Relaxed point defects in ScMn3Ni4Ti8O24 (R3)

Each is one defect in a periodic cell, named by the atoms that it adds and removes. Nearby atoms may have rearranged, and its site needn't be the most stable one. Unless it was free, the lattice is the bulk crystal's, which may come from another functional.

One O vacancy (Mn6Ni8O47Sc2Ti16, net moment 4 μB), relaxed in r2SCAN:
79
Lattice="-5.076 -8.7918 0 15.2279 8.7918 0 25.3798 14.6531 9.3366" pbc="T T T"
Mn -2.526 -7.318 0.309
Mn -0.037 -2.92 0.309
Mn 7.581 1.41 0.298
Sc 10.177 5.866 0.271
O 1.852 -2.855 1.204
O 4.084 -1.38 1.174
O 4.456 1.519 1.154
O 9.461 1.552 1.17
O 6.628 3.023 1.182
O 11.679 3.047 1.195
O 9.299 4.231 1.191
O 14.363 4.192 1.187
O 12.008 5.947 1.189
O 14.171 7.479 1.19
O 16.892 8.596 1.179
Ti 10.152 0.033 1.978
Ti 7.588 4.373 2.049
Ti 4.98 0.004 2.114
Ti 12.714 4.372 2.056
Ti 10.155 2.954 2.613
Ti 12.712 7.299 2.646
Ti 17.729 7.275 2.61
Ti 20.313 11.714 2.597
O 5.932 -1.328 3.386
O 8.581 -0.047 3.416
O 10.867 1.37 3.417
O 13.53 3.034 3.384
O 8.457 3.059 3.396
O 11.115 4.333 3.416
O 16.197 4.323 3.402
O 13.431 5.754 3.411
O 18.499 5.782 3.414
O 16.034 7.468 3.423
O 18.723 8.695 3.413
O 21.063 10.16 3.366
Ni 15.23 5.835 4.409
Ni 17.778 10.255 4.393
Ni 22.828 10.265 4.4
Ni 25.382 14.646 4.402
Sc 15.227 8.786 4.939
Mn 12.681 4.379 4.996
Mn 20.322 8.763 4.988
Mn 22.849 13.191 4.984
O 24.394 10.345 5.849
O 19.307 10.366 5.835
O 14.568 4.468 5.865
O 16.753 5.978 5.863
O 19.431 7.117 5.858
O 17.068 8.859 5.859
O 22.184 8.866 5.863
O 21.983 11.521 5.852
O 27.048 11.509 5.875
O 24.719 13.257 5.861
O 26.91 14.771 5.862
O 29.595 15.947 5.859
Ti 20.306 11.703 6.649
Ti 17.781 7.3 6.721
Ti 22.811 7.321 6.721
Ti 25.384 11.738 6.724
Ti 22.863 10.255 7.299
Ti 25.376 14.647 7.286
Ti 30.453 14.652 7.295
Ti 32.982 19.04 7.292
O 18.591 5.997 8.086
O 21.266 7.267 8.072
O 23.581 8.717 8.084
O 21.138 10.412 8.094
O 26.233 10.375 8.089
O 23.836 11.62 8.063
O 28.91 11.651 8.092
O 26.113 13.107 8.079
O 31.182 13.119 8.126
O 28.755 14.779 8.065
O 31.422 16.047 8.093
O 33.73 17.507 8.059
Ni 27.904 13.185 9.059
Ni 30.464 17.581 9.068
Ni 35.525 17.573 9.061
Ni 32.937 13.331 9.2
